Relaxed surfaces of TaTe2 (R3m)

Miller indices refer to the conventional cell with roughly a = 3.5 Å, c = 21.1 Å. A slab's termination, or an adsorbate's site, needn't be the most stable one. Unless it was free, the lattice is the bulk crystal's, which may come from another functional.

A (0001) slab (8 Ta and 16 Te atoms), relaxed in r2SCAN+rVV10 with the first 8 atoms held:
24
Lattice="3.6966 0 0 0 12.742 0 0 0 25.5786" pbc="T T F"
Te 0 0.004 11.084
Te 1.848 3.192 11.103
Te 0 6.375 11.084
Te 1.848 9.563 11.103
Te 0 2.134 14.475
Te 1.848 5.321 14.494
Te 0 8.505 14.475
Te 1.848 11.692 14.494
Te 1.848 3.191 7.448
Te 1.848 9.562 7.448
Te 0 0.005 7.466
Te 0 6.376 7.466
Ta 0 2.142 9.279
Ta 1.848 5.306 9.279
Ta 0 8.513 9.279
Ta 1.848 11.677 9.279
Ta 1.848 1.087 16.299
Ta 0 4.249 16.296
Ta 1.848 7.458 16.299
Ta 0 10.62 16.296
Te 0 2.136 18.132
Te 1.848 5.32 18.112
Te 0 8.507 18.132
Te 1.848 11.691 18.112
